Relaxed structures from a DFT study of N on O's site in amorphous InGaZnO4 of low density (5.53 g/cm³)

They can include metastable forms and reference structures, such as a clean host or a free molecule. Learned potentials proposed many of the starting structures, and made any amorphous part.

A periodic cell (Ga24In24NO95Zn24, charge +1), relaxed in r2SCAN:
168
Lattice="13.1285 0 0 0 13.1285 0 0 0 13.1285" pbc="T T T"
Ga 11.667 0.305 0.021
O 2.878 2.355 0.052
Zn 6.179 3.615 0.089
In 10.205 6.027 0.065
O 7.698 0.158 0.234
Zn 1.527 0.792 0.207
O 1.417 7.72 0.302
Zn 0.115 10.839 0.439
O 11.436 11.671 0.504
In 5.595 10.031 0.626
Ga 5.971 0.428 0.746
O 2.963 5.468 0.74
O 6.549 8.143 0.655
Zn 8.54 8.918 0.704
O 0.606 4.091 0.809
O 12.933 1.461 0.852
O 5.005 12.012 0.975
O 5.881 5.326 1.077
O 10.669 4.325 1.237
O 3.66 9.565 1.18
Zn 9.244 2.83 1.272
Zn 0.481 6.012 1.283
O 7.68 10.585 1.277
N 9.744 7.657 1.405
In 3.039 11.584 1.619
Ga 2.117 8.674 1.732
Zn 3.888 1.951 1.833
O 2.531 0.507 2.011
Ga 4.259 5.249 2.039
O 1.033 10.184 2.014
Zn 0.644 2.555 2.304
O 8.95 6.778 2.325
Zn 11.337 7.877 2.34
O 5.709 1.276 2.369
In 6.724 6.98 2.452
O 3.895 3.631 2.83
O 12.873 6.929 2.753
O 9.581 2.578 3.087
O 4.752 6.586 3.222
Zn 10.898 4.026 3.342
O 2.23 7.754 3.276
In 7.733 10.828 3.347
O 12.768 3.697 3.459
O 7.135 8.808 3.55
O 2.949 11.323 3.73
O 5.828 11.577 3.83
Zn 1.957 0.187 3.877
Ga 5.967 0.324 3.911
O 1.722 2.132 4.047
Zn 1.053 10.505 3.986
O 7.433 5.888 4.093
O 7.774 0.24 4.318
O 11.085 8.014 4.329
Ga 3.643 7.572 4.35
Ga 8.835 1.772 4.509
In 9.355 6.711 4.452
Ga 12.959 7.438 4.508
O 9.305 10.883 4.635
Ga 4.368 10.837 4.748
O 0.631 12.253 4.735
In 3.696 3.028 4.828
O 4.57 1.024 4.895
O 10.434 5.048 4.928
Ga 0.536 3.272 4.973
O 0.56 9.001 5.059
O 4.6 9.014 5.06
Ga 6.999 4.604 5.221
Zn 10.282 9.43 5.401
O 7.829 2.951 5.517
O 5.243 4.317 5.625
In 6.687 8.715 5.565
O 9.975 0.976 5.733
O 0.046 6.147 5.841
Zn 9.11 12.399 5.751
O 2.019 4.01 5.88
O 8.727 8.088 5.931
O 3.177 6.748 5.988
O 12.489 3.16 6.351
O 4.359 11.656 6.388
Ga 1.722 5.727 6.499
Ga 1.006 12.414 6.533
Ga 4.169 0.469 6.664
O 6.992 10.536 6.661
O 2.297 0.576 6.765
In 11.441 5.003 6.774
O 7.802 5.171 6.823
Zn 0.267 9.511 6.837
O 11.388 9.895 6.908
In 11.389 1.575 7.102
O 3.993 2.455 7.064
Ga 8.286 3.442 7.329
O 6.293 7.679 7.328
O 1.524 10.852 7.317
O 12.556 12.952 7.319
Ga 5.213 3.791 7.415
Zn 2.159 2.358 7.584
O 10.058 3.38 7.696
In 8.312 6.956 7.732
In 4.388 7.11 7.71
Ga 5.693 11.463 7.74
O 10.589 6.701 7.797
O 9.336 11.951 7.763
Zn 11.323 11.645 7.925
O 5.476 0.188 7.981
Ga 8.293 10.388 7.977
O 6.707 3.04 8.192
O 4.564 5.167 8.442
O 1.579 5.777 8.358
Zn 2.9 10.329 8.542
In 11.142 8.647 8.595
O 3.042 8.307 8.677
O 0.169 8.635 8.654
O 8.96 8.865 8.726
O 0.94 2.588 8.904
O 11.954 4.82 9.023
O 4.713 10.653 9.113
O 11.324 1.272 9.171
Ga 1.496 7.462 9.154
O 7.178 11.141 9.246
Zn 5.944 1.627 9.295
Zn 8.507 12.683 9.458
O 8.741 6.006 9.582
O 11.511 10.598 9.589
Ga 10.659 5.989 9.725
In 10.779 3.129 9.845
In 0.73 4.414 9.86
Zn 0.247 10.193 10.037
Zn 5.929 9.549 10.107
In 0.062 1.145 10.184
O 4.418 2.572 10.191
O 1.944 10.924 10.182
O 8.795 2.729 10.262
O 7.062 0.506 10.417
In 4.33 4.676 10.453
O 10.902 7.652 10.513
O 6.712 7.969 10.623
Zn 5.694 12.172 10.567
In 8.762 8.034 10.823
O 1.032 7.008 10.871
O 12.62 3.04 11.132
In 8.234 4.558 11.127
O 1.875 0.869 11.244
O 2.309 4.503 11.231
O 9.404 12.472 11.211
O 10.438 4.806 11.332
O 4.246 6.631 11.317
Ga 2.431 12.195 11.329
O 4.147 12.886 11.388
O 6.176 4.678 11.467
O 12.371 12.871 11.504
Ga 3.852 1.6 11.643
In 11.021 11.065 11.571
In 8.51 1.383 11.845
O 6.204 10.663 11.819
O 12.756 9.659 11.972
Ga 13.053 7.85 12.122
O 9.269 9.712 12.084
Zn 2.646 6.812 12.228
O 8.337 6.431 12.285
In 6.116 6.706 12.266
In 8.049 11.445 12.451
O 5.352 1.872 12.875
O 10.415 1.677 12.988
O 8.066 3.211 12.973
In 11.94 3.308 13.05
Ga 2.195 4.031 13.008
O 12.209 6.545 13.041
O 1.759 11.908 13.055

A periodic cell (Ga24In24NO95Zn24, charge +1), relaxed in HSE06:
168
Lattice="13.1285 0 0 0 13.1285 0 0 0 13.1285" pbc="T T T"
Ga 11.666 0.304 0.027
O 2.841 2.365 0.028
In 10.223 6.031 0.043
Zn 6.195 3.614 0.087
O 7.701 0.154 0.218
Zn 1.534 0.788 0.212
O 1.442 7.72 0.311
Zn 0.125 10.852 0.435
O 11.438 11.672 0.495
In 5.61 10.02 0.612
O 2.968 5.451 0.736
O 6.544 8.13 0.662
Zn 8.552 8.889 0.681
Ga 5.994 0.415 0.776
O 0.594 4.105 0.797
O 12.934 1.459 0.854
O 5.038 11.995 0.989
O 5.881 5.325 1.082
O 3.672 9.58 1.136
O 10.673 4.326 1.208
Zn 9.256 2.832 1.266
Zn 0.472 6.027 1.286
O 7.694 10.561 1.282
N 9.724 7.607 1.421
In 3.067 11.59 1.603
Ga 2.143 8.694 1.722
Zn 3.93 1.955 1.797
O 2.568 0.505 1.999
Ga 4.26 5.237 2.035
O 1.048 10.189 1.999
Zn 0.642 2.567 2.304
O 8.929 6.793 2.341
Zn 11.331 7.864 2.337
O 5.743 1.253 2.396
In 6.712 6.967 2.458
O 3.906 3.619 2.828
O 12.877 6.933 2.768
O 9.569 2.591 3.091
O 4.745 6.572 3.222
O 2.257 7.8 3.27
In 7.722 10.773 3.344
Zn 10.892 4.022 3.352
O 12.759 3.686 3.465
O 7.106 8.784 3.572
O 2.978 11.304 3.701
Zn 1.975 0.187 3.857
Ga 5.982 0.322 3.942
O 5.86 11.576 3.856
O 1.718 2.132 4.046
Zn 1.07 10.491 3.971
O 7.429 5.869 4.084
Ga 3.649 7.57 4.35
O 11.057 8.008 4.322
O 7.773 0.274 4.378
Ga 8.842 1.791 4.523
In 9.334 6.705 4.455
Ga 12.924 7.44 4.519
O 9.282 10.884 4.624
Ga 4.381 10.833 4.742
O 0.669 12.244 4.725
In 3.693 3.022 4.821
O 4.569 1.026 4.903
O 10.439 5.069 4.93
Ga 0.536 3.272 4.971
O 0.527 9.003 5.051
O 4.602 9.012 5.06
Ga 6.987 4.606 5.225
Zn 10.266 9.43 5.392
O 7.842 2.973 5.524
O 5.238 4.298 5.625
In 6.672 8.706 5.585
O 9.994 0.987 5.726
Zn 9.091 12.417 5.735
O 0.036 6.151 5.847
O 2.019 4.021 5.855
O 8.706 8.074 5.927
O 3.173 6.744 5.986
O 12.491 3.167 6.352
O 4.361 11.657 6.377
Ga 1.713 5.727 6.491
Ga 0.998 12.409 6.526
Ga 4.162 0.465 6.664
O 6.97 10.514 6.679
O 2.294 0.562 6.778
In 11.434 5.005 6.772
O 7.787 5.18 6.824
Zn 0.254 9.515 6.832
O 11.367 9.88 6.911
In 11.398 1.578 7.089
O 3.986 2.454 7.065
Ga 8.284 3.46 7.328
O 6.275 7.653 7.325
O 1.505 10.855 7.328
O 12.527 12.939 7.269
Ga 5.204 3.787 7.415
Zn 2.159 2.332 7.596
O 10.053 3.391 7.695
In 8.303 6.955 7.73
In 4.377 7.091 7.706
Ga 5.675 11.459 7.743
O 10.582 6.696 7.794
O 9.317 11.947 7.755
Zn 11.307 11.636 7.916
O 5.457 0.18 7.987
Ga 8.28 10.391 7.978
O 6.703 3.042 8.181
O 1.56 5.781 8.35
O 4.555 5.158 8.45
O 0.154 8.628 8.65
In 11.129 8.647 8.592
Zn 2.889 10.316 8.554
O 3.036 8.288 8.662
O 8.946 8.864 8.712
O 0.961 2.588 8.929
O 11.955 4.828 9.024
Ga 1.484 7.462 9.146
O 4.71 10.647 9.112
O 11.366 1.308 9.151
O 7.17 11.145 9.247
Zn 5.942 1.631 9.289
Zn 8.494 12.671 9.467
O 8.726 5.998 9.568
O 11.504 10.598 9.591
Ga 10.641 5.992 9.707
In 10.788 3.142 9.831
In 0.73 4.41 9.844
Zn 0.243 10.182 10.033
Zn 5.94 9.568 10.121
In 0.06 1.169 10.212
O 4.437 2.583 10.235
O 1.939 10.922 10.189
O 8.826 2.732 10.282
O 7.065 0.523 10.421
In 4.345 4.68 10.462
O 10.868 7.656 10.483
O 6.721 7.987 10.648
Zn 5.7 12.187 10.584
In 8.76 8.034 10.811
O 1.058 7.057 10.878
O 12.611 3.056 11.138
In 8.246 4.557 11.125
O 1.868 0.855 11.233
O 2.301 4.531 11.218
O 9.4 12.462 11.218
O 10.435 4.825 11.314
O 4.275 6.614 11.333
Ga 2.432 12.195 11.324
O 4.143 12.895 11.397
O 6.195 4.678 11.468
O 12.354 12.889 11.504
In 11.026 11.072 11.566
Ga 3.846 1.6 11.662
In 8.526 1.377 11.842
O 6.224 10.68 11.83
O 12.759 9.672 11.971
Ga 13.099 7.879 12.146
O 9.272 9.711 12.079
Zn 2.661 6.805 12.219
O 8.352 6.432 12.269
In 6.139 6.7 12.267
In 8.067 11.437 12.472
O 10.418 1.672 12.999
O 5.3 1.872 12.965
O 8.068 3.191 12.964
Ga 2.178 4.042 12.991
In 11.944 3.292 13.056
O 12.203 6.609 13.055
O 1.775 11.915 13.055

A periodic cell (Ga24In24NO95Zn24, net moment 1 μB), relaxed in r2SCAN:
168
Lattice="13.1285 0 0 0 13.1285 0 0 0 13.1285" pbc="T T T"
O 1.658 11.832 0.037
Ga 11.53 0.309 0.05
O 2.804 2.272 0.1
Zn 6.178 3.565 0.125
O 7.73 0.15 0.167
O 1.315 7.585 0.279
Zn 0.003 10.72 0.346
Zn 1.48 0.727 0.353
O 11.195 11.572 0.409
In 5.63 9.929 0.529
O 0.437 4.058 0.715
Ga 6.039 0.409 0.756
O 2.852 5.355 0.81
In 9.992 6.467 0.812
O 6.111 7.995 0.785
O 3.522 9.656 0.842
Zn 9.774 10.023 0.811
O 5.202 11.913 1.014
O 12.876 1.018 1.097
O 5.828 5.207 1.127
Zn 9.357 2.84 1.24
N 10.666 8.454 1.236
O 7.946 10.606 1.175
O 10.613 4.447 1.307
Zn 0.47 6.02 1.28
Ga 2.111 8.674 1.534
In 3.209 11.619 1.547
Zn 3.906 1.919 1.86
Zn 12.995 2.595 2.027
O 0.594 9.812 1.988
O 2.619 0.435 2.068
Ga 4.204 5.146 2.058
Zn 12.208 8.542 2.316
O 5.742 1.232 2.374
O 8.723 6.399 2.432
In 6.689 6.942 2.507
O 3.872 3.541 2.88
O 12.929 6.787 2.853
O 9.642 2.606 3.092
O 4.666 6.491 3.232
O 2.377 8.213 3.256
In 7.782 10.767 3.252
Zn 10.832 4.159 3.397
O 12.701 3.601 3.506
O 7.265 8.794 3.527
O 3.071 11.096 3.566
Zn 1.861 0.107 3.83
O 5.933 11.583 3.816
Ga 6.014 0.328 3.94
Zn 1.331 10.165 3.976
O 11.073 8.15 4.197
In 9.326 6.9 4.348
Ga 3.651 7.574 4.334
O 7.781 0.376 4.422
O 1.805 1.887 4.512
Ga 8.853 1.893 4.539
O 9.354 10.984 4.54
O 7.167 6.373 4.579
Ga 12.749 7.314 4.589
Ga 4.484 10.756 4.663
O 0.867 11.956 4.78
O 4.628 0.988 4.947
In 3.659 2.977 4.889
O 10.413 5.235 4.939
Ga 0.596 3.19 4.96
O 4.721 8.949 5.011
O 0.544 8.812 5.089
Zn 10.304 9.529 5.333
Ga 6.957 4.794 5.383
O 7.912 3.179 5.483
O 2.021 4.242 5.545
In 6.746 8.539 5.54
O 5.223 4.29 5.676
Zn 9.062 12.465 5.705
O 9.959 1.048 5.772
O 13.068 6.177 6.003
O 3.144 6.854 6.012
O 8.818 8.165 6.025
O 12.511 3.188 6.333
O 4.393 11.552 6.314
Ga 1.694 5.77 6.449
O 7.02 10.452 6.606
Ga 1.084 12.288 6.572
Ga 4.203 0.351 6.652
In 11.41 4.987 6.783
Zn 0.284 9.411 6.821
O 11.412 9.865 6.861
O 2.407 0.312 7.12
In 11.469 1.569 7.061
O 3.936 2.414 7.088
O 7.668 5.17 7.087
O 12.572 12.919 7.154
Ga 8.251 3.426 7.369
Ga 5.186 3.733 7.443
O 6.287 7.739 7.455
O 1.455 10.743 7.482
O 10.036 3.38 7.682
In 4.39 7.056 7.741
Ga 5.719 11.349 7.679
O 9.325 11.922 7.699
In 8.309 6.99 7.822
Zn 11.329 11.641 7.785
Zn 2.295 2.064 7.91
O 10.548 6.691 7.853
Ga 8.328 10.319 7.911
O 5.486 0.075 7.982
O 6.665 2.864 8.116
O 1.643 5.71 8.321
O 4.589 5.112 8.497
In 11.136 8.646 8.557
Zn 2.901 10.248 8.631
O 0.153 8.535 8.654
O 3.044 8.228 8.775
O 9.003 8.872 8.822
O 0.919 2.536 8.947
O 11.961 4.804 8.968
O 11.367 1.244 9.138
O 4.727 10.615 9.108
Ga 1.478 7.366 9.156
O 7.191 11.048 9.187
Zn 5.904 1.549 9.304
Zn 8.408 12.654 9.369
O 11.599 10.621 9.454
Ga 10.674 5.982 9.704
O 8.757 6.134 9.735
In 10.723 3.087 9.765
In 0.729 4.409 9.828
Zn 0.285 10.103 9.989
Zn 5.993 9.483 10.054
O 4.368 2.487 10.226
O 8.714 2.778 10.241
In 0.021 1.182 10.302
O 1.972 10.809 10.302
O 6.976 0.411 10.428
In 4.325 4.61 10.505
Zn 5.53 12.111 10.484
O 11.069 7.617 10.551
O 0.864 6.811 10.818
O 6.735 7.954 10.763
In 8.799 8.019 10.994
O 12.595 3.09 11.129
O 9.377 12.549 11.084
O 10.43 4.733 11.181
O 1.825 0.794 11.307
O 2.288 4.415 11.261
In 8.294 4.619 11.285
In 11.016 11.169 11.348
O 4.165 6.545 11.362
Ga 2.351 12.122 11.435
O 6.201 4.684 11.498
O 4.082 12.803 11.525
O 12.334 12.864 11.575
Ga 3.797 1.532 11.704
O 6.161 10.637 11.749
In 8.512 1.403 11.8
Ga 12.627 7.675 11.835
O 12.67 9.554 11.886
O 9.364 9.858 11.901
Zn 2.514 6.711 12.196
In 6.043 6.672 12.331
In 7.978 11.469 12.278
O 8.443 6.484 12.484
In 11.749 4.119 12.714
O 5.304 1.833 12.922
O 10.38 1.724 12.965
O 8.065 3.2 12.993
Ga 2.097 3.937 13.039
O 12.038 6.322 12.962

A periodic cell (Ga24In24NO95Zn24, net moment 1 μB), relaxed in HSE06:
168
Lattice="13.1285 0 0 0 13.1285 0 0 0 13.1285" pbc="T T T"
O 1.679 11.827 0.035
O 7.698 0.136 0.136
Ga 11.531 0.292 0.058
O 2.767 2.278 0.081
Zn 6.199 3.566 0.132
O 1.357 7.577 0.299
Zn 0.026 10.707 0.332
Zn 1.48 0.713 0.36
O 11.218 11.555 0.399
In 5.606 9.914 0.506
O 0.438 4.092 0.695
Ga 6.035 0.39 0.774
O 2.876 5.332 0.813
In 9.973 6.472 0.832
O 6.117 7.998 0.787
O 3.522 9.662 0.842
Zn 9.816 10.041 0.81
O 5.206 11.888 1.02
O 12.872 1.021 1.09
O 5.841 5.21 1.142
Zn 9.387 2.828 1.223
N 10.665 8.439 1.25
O 7.983 10.611 1.19
O 10.623 4.455 1.271
Zn 0.493 6.047 1.286
Ga 2.126 8.675 1.548
In 3.22 11.619 1.553
Zn 3.932 1.921 1.836
Zn 12.987 2.629 1.978
O 0.601 9.801 1.98
O 2.637 0.431 2.061
Ga 4.217 5.135 2.065
Zn 12.22 8.53 2.325
O 5.759 1.2 2.393
O 8.714 6.413 2.445
In 6.684 6.944 2.513
O 3.896 3.528 2.888
O 12.937 6.781 2.869
O 9.616 2.628 3.093
O 4.664 6.491 3.231
In 7.772 10.735 3.248
O 2.391 8.22 3.266
Zn 10.831 4.144 3.407
O 12.69 3.568 3.504
O 7.231 8.786 3.539
O 3.088 11.084 3.558
Zn 1.861 0.126 3.821
O 5.954 11.581 3.836
Ga 6.024 0.324 3.965
Zn 1.333 10.165 3.97
O 11.054 8.126 4.205
Ga 3.658 7.572 4.339
In 9.316 6.876 4.363
O 7.779 0.402 4.461
O 1.812 1.893 4.528
Ga 8.856 1.907 4.548
O 9.336 10.977 4.53
O 7.164 6.358 4.575
Ga 12.732 7.311 4.597
Ga 4.495 10.752 4.662
O 0.882 11.96 4.768
In 3.658 2.974 4.891
O 10.422 5.234 4.946
O 4.64 0.995 4.962
Ga 0.595 3.191 4.951
O 4.721 8.946 5.019
O 0.517 8.817 5.078
Zn 10.29 9.519 5.322
Ga 6.946 4.793 5.393
O 7.917 3.193 5.491
O 2.017 4.247 5.527
In 6.738 8.528 5.55
O 5.22 4.279 5.685
Zn 9.068 12.475 5.688
O 9.981 1.059 5.759
O 13.065 6.173 6.002
O 3.145 6.844 6.013
O 8.8 8.146 6.021
O 12.516 3.187 6.334
O 4.401 11.554 6.307
Ga 1.689 5.764 6.441
O 7.002 10.426 6.626
Ga 1.075 12.282 6.561
Ga 4.201 0.346 6.651
In 11.412 4.984 6.784
Zn 0.269 9.418 6.813
O 11.392 9.856 6.86
O 2.403 0.301 7.101
In 11.48 1.569 7.051
O 3.926 2.418 7.094
O 7.668 5.179 7.087
O 12.555 12.91 7.125
Ga 8.249 3.442 7.368
Ga 5.173 3.732 7.449
O 6.272 7.71 7.446
O 1.45 10.742 7.472
O 10.03 3.39 7.686
In 4.38 7.044 7.738
Ga 5.707 11.343 7.683
O 9.312 11.918 7.69
O 10.543 6.69 7.85
In 8.302 6.992 7.824
Zn 11.317 11.634 7.78
Zn 2.279 2.034 7.899
Ga 8.319 10.322 7.913
O 5.468 0.068 7.992
O 6.663 2.88 8.114
O 1.624 5.712 8.311
O 4.578 5.11 8.506
In 11.124 8.647 8.549
O 0.139 8.534 8.645
Zn 2.894 10.237 8.639
O 3.036 8.21 8.762
O 8.997 8.87 8.811
O 0.943 2.531 8.978
O 11.964 4.81 8.965
O 11.4 1.279 9.123
Ga 1.462 7.367 9.139
O 4.727 10.607 9.109
O 7.185 11.048 9.187
Zn 5.901 1.561 9.299
Zn 8.396 12.646 9.374
O 11.587 10.62 9.454
Ga 10.662 5.987 9.683
O 8.749 6.143 9.734
In 10.727 3.098 9.754
In 0.734 4.401 9.809
Zn 0.278 10.105 9.979
Zn 6.006 9.496 10.067
In 0.014 1.207 10.332
O 4.388 2.508 10.271
O 8.74 2.776 10.264
O 1.964 10.82 10.297
O 6.976 0.429 10.419
In 4.34 4.623 10.516
O 11.061 7.619 10.528
Zn 5.539 12.122 10.489
O 0.869 6.846 10.814
O 6.749 7.972 10.796
In 8.804 8.014 10.998
O 12.587 3.118 11.134
O 9.36 12.525 11.086
O 2.284 4.449 11.25
O 10.43 4.747 11.157
O 1.816 0.782 11.3
In 8.304 4.613 11.29
In 11.01 11.174 11.339
O 4.189 6.541 11.378
Ga 2.355 12.125 11.429
O 6.217 4.697 11.508
O 4.079 12.817 11.519
O 12.311 12.875 11.566
Ga 3.791 1.537 11.722
In 8.515 1.388 11.8
Ga 12.608 7.689 11.795
O 6.169 10.649 11.759
O 12.67 9.555 11.872
O 9.375 9.85 11.899
Zn 2.519 6.716 12.178
In 6.059 6.673 12.338
In 7.989 11.447 12.301
O 8.464 6.48 12.48
In 11.773 4.219 12.681
O 10.335 1.651 12.992
O 5.257 1.837 13
O 8.071 3.188 12.981
Ga 2.099 3.95 13.024
O 12.035 6.367 12.955

A periodic cell (Ga24In24NO95Zn24, charge -1), relaxed in r2SCAN:
168
Lattice="13.1285 0 0 0 13.1285 0 0 0 13.1285" pbc="T T T"
O 1.677 11.854 0.039
Ga 11.539 0.324 0.053
O 2.847 2.236 0.145
Zn 6.164 3.564 0.113
O 7.744 0.154 0.198
O 1.278 7.63 0.273
Zn 1.492 0.735 0.364
Zn 13.12 10.783 0.383
O 11.204 11.601 0.398
In 5.56 9.914 0.468
Ga 6.036 0.408 0.742
O 0.436 3.936 0.742
N 10.962 8.341 0.707
Zn 9.85 9.842 0.747
In 9.999 6.44 0.81
O 6.107 8.012 0.776
O 3.486 9.672 0.836
O 2.749 5.347 0.879
O 5.222 11.896 1.022
O 12.89 0.954 1.14
O 5.785 5.212 1.104
Zn 0.509 5.985 1.234
O 8.111 10.556 1.193
Zn 9.332 2.846 1.259
O 10.586 4.439 1.336
Ga 2.061 8.691 1.531
In 3.213 11.631 1.563
Zn 3.907 1.915 1.891
O 0.553 9.829 2.005
O 2.623 0.435 2.102
Zn 12.995 2.54 2.058
Ga 4.167 5.161 2.053
Zn 12.125 8.476 2.225
O 5.74 1.221 2.367
O 8.719 6.468 2.41
In 6.678 6.963 2.501
O 12.925 6.761 2.814
O 3.913 3.546 2.892
O 9.616 2.613 3.108
O 4.657 6.516 3.208
In 7.811 10.762 3.237
O 2.366 8.248 3.255
Zn 10.822 4.163 3.41
O 12.658 3.538 3.532
O 7.264 8.8 3.532
O 3.071 11.105 3.578
Zn 1.854 0.112 3.846
O 5.955 11.584 3.807
Ga 6.021 0.328 3.942
Zn 1.3 10.175 3.965
O 11.058 8.175 4.101
In 9.321 6.901 4.339
Ga 3.653 7.606 4.313
O 7.783 0.379 4.439
Ga 12.743 7.333 4.532
O 1.81 1.883 4.553
Ga 8.849 1.896 4.56
O 7.166 6.365 4.56
O 9.36 10.979 4.559
Ga 4.497 10.77 4.659
O 0.855 11.964 4.783
O 4.641 1.004 4.949
In 3.659 2.996 4.896
Ga 0.595 3.197 4.964
O 10.411 5.249 4.954
O 4.735 8.965 4.998
O 0.51 8.825 5.083
Zn 10.331 9.519 5.327
O 2.02 4.301 5.419
Ga 6.957 4.802 5.394
O 7.902 3.181 5.494
In 6.756 8.55 5.545
O 5.222 4.311 5.698
Zn 9.079 12.466 5.713
O 9.972 1.053 5.777
O 13.05 6.199 5.955
O 3.155 6.876 5.975
O 8.833 8.158 6.013
O 4.41 11.573 6.306
O 12.533 3.215 6.359
Ga 1.687 5.795 6.377
O 7.026 10.458 6.608
Ga 1.097 12.284 6.577
Ga 4.203 0.368 6.654
In 11.425 5.021 6.812
Zn 0.283 9.384 6.838
O 11.409 9.853 6.873
O 2.412 0.317 7.148
In 11.485 1.587 7.063
O 3.92 2.435 7.083
O 7.691 5.185 7.084
O 12.584 12.926 7.15
Ga 8.26 3.439 7.377
O 6.29 7.726 7.44
O 1.492 10.717 7.427
Ga 5.183 3.737 7.462
O 10.044 3.39 7.676
In 4.384 7.044 7.718
Ga 5.726 11.367 7.682
O 9.341 11.932 7.71
In 8.332 7.001 7.828
Zn 11.352 11.64 7.787
Zn 2.295 2.073 7.946
O 10.567 6.726 7.9
Ga 8.337 10.336 7.911
O 5.498 0.094 7.973
O 6.673 2.875 8.116
O 1.671 5.688 8.214
O 4.61 5.12 8.519
In 11.141 8.67 8.612
Zn 2.904 10.239 8.623
O 0.164 8.513 8.67
O 3.05 8.223 8.755
O 8.99 8.883 8.815
O 0.933 2.61 8.967
O 11.947 4.827 8.99
O 11.382 1.263 9.13
Ga 1.496 7.31 9.126
O 4.731 10.627 9.105
O 7.191 11.07 9.177
Zn 5.926 1.553 9.308
Zn 8.431 12.653 9.396
O 11.627 10.633 9.453
O 8.757 6.142 9.743
In 10.735 3.108 9.766
Ga 10.692 6.008 9.774
In 0.743 4.5 9.889
Zn 6.002 9.503 10.045
Zn 0.314 10.014 10.049
O 4.389 2.464 10.202
O 8.722 2.777 10.242
In 0.046 1.228 10.296
O 1.972 10.846 10.268
O 6.992 0.421 10.435
In 4.305 4.595 10.521
Zn 5.558 12.127 10.503
O 10.988 7.662 10.643
O 0.967 6.569 10.704
O 6.691 7.957 10.77
In 8.756 8.022 11.011
O 12.579 3.097 11.121
O 9.392 12.585 11.11
O 10.409 4.73 11.209
O 1.851 0.813 11.305
O 2.345 4.217 11.286
In 8.284 4.621 11.28
In 11.043 11.211 11.341
O 4.115 6.505 11.432
Ga 2.354 12.131 11.429
O 6.192 4.675 11.488
O 4.093 12.796 11.533
O 12.347 12.92 11.568
Ga 3.795 1.535 11.692
In 8.518 1.411 11.811
O 9.349 9.89 11.82
O 6.202 10.655 11.752
O 12.696 9.663 11.873
Zn 2.381 6.747 12.108
In 6.01 6.656 12.338
Ga 12.115 7.918 12.31
In 8.03 11.465 12.347
O 8.399 6.473 12.497
In 11.737 4.05 12.742
O 5.338 1.822 12.88
O 12.166 6.142 12.904
O 10.403 1.761 12.988
O 8.055 3.198 13.001
Ga 2.099 3.895 13.072
